Relaxed structures: Na2HOBr

In Na2HOBr, a fraction x of the Br atoms was replaced by Cl. Every composition used one cell of 10 atoms with 2 of these sites, and the atoms and the lattice relaxed.

Na2HOBr (P21/m), relaxed in LDA (SIESTA):
{"group": "P2_1/m", "cell": {"a": 6.014, "b": 3.645, "c": 7.342, "beta": 108.04}, "sites": [["Br", "2e", 0.315, 0.25, 0.202], ["H", "2e", 0.3615, 0.25, 0.7172], ["Na", "2e", 0.1936, 0.75, 0.4699], ["Na", "2e", 0.1946, 0.75, 0.8749], ["O", "2e", 0.1884, 0.25, 0.674]]}

Na4H2O2BrCl (Pm), relaxed in r2SCAN+D4 (our DFT code):
{"group": "Pm", "cell": {"a": 6.098, "b": 3.69, "c": 7.312, "beta": 107.66}, "sites": [["Br", "1a", 0.3102, 0, 0.1996], ["Cl", "1b", 0.6988, 0.5, 0.7993], ["H", "1a", 0.3555, 0, 0.7192], ["H", "1b", 0.6498, 0.5, 0.286], ["Na", "1a", 0.7977, 0, 0.113], ["Na", "1a", 0.8052, 0, 0.5371], ["Na", "1b", 0.1839, 0.5, 0.8754], ["Na", "1b", 0.1939, 0.5, 0.4685], ["O", "1a", 0.1895, 0, 0.6759], ["O", "1b", 0.8156, 0.5, 0.326]]}

Na4H2O2BrCl (Pm), relaxed in LDA (SIESTA):
{"group": "Pm", "cell": {"a": 5.912, "b": 3.604, "c": 7.219, "beta": 108.21}, "sites": [["Br", "1a", 0.3127, 0, 0.2013], ["Cl", "1b", 0.6911, 0.5, 0.796], ["H", "1a", 0.3721, 0, 0.7238], ["H", "1b", 0.6341, 0.5, 0.2818], ["Na", "1a", 0.7959, 0, 0.1128], ["Na", "1a", 0.8036, 0, 0.535], ["Na", "1b", 0.1867, 0.5, 0.8754], ["Na", "1b", 0.1977, 0.5, 0.4716], ["O", "1a", 0.1959, 0, 0.6782], ["O", "1b", 0.8102, 0.5, 0.3241]]}

Na2HOCl (P21/m), relaxed in r2SCAN+D4 (our DFT code):
{"group": "P2_1/m", "cell": {"a": 5.799, "b": 3.626, "c": 7.244, "beta": 102.11}, "sites": [["Cl", "2e", 0.2914, 0.25, 0.1709], ["H", "2e", 0.371, 0.25, 0.701], ["Na", "2e", 0.1902, 0.75, 0.4396], ["Na", "2e", 0.2094, 0.75, 0.8712], ["O", "2e", 0.2028, 0.25, 0.6539]]}

Na2HOCl (P21/m), relaxed in LDA (SIESTA):
{"group": "P2_1/m", "cell": {"a": 5.73, "b": 3.555, "c": 7.1, "beta": 105.97}, "sites": [["Cl", "2e", 0.3041, 0.25, 0.1903], ["H", "2e", 0.3799, 0.25, 0.7181], ["Na", "2e", 0.1978, 0.75, 0.4565], ["Na", "2e", 0.2023, 0.75, 0.8807], ["O", "2e", 0.2007, 0.25, 0.6698]]}
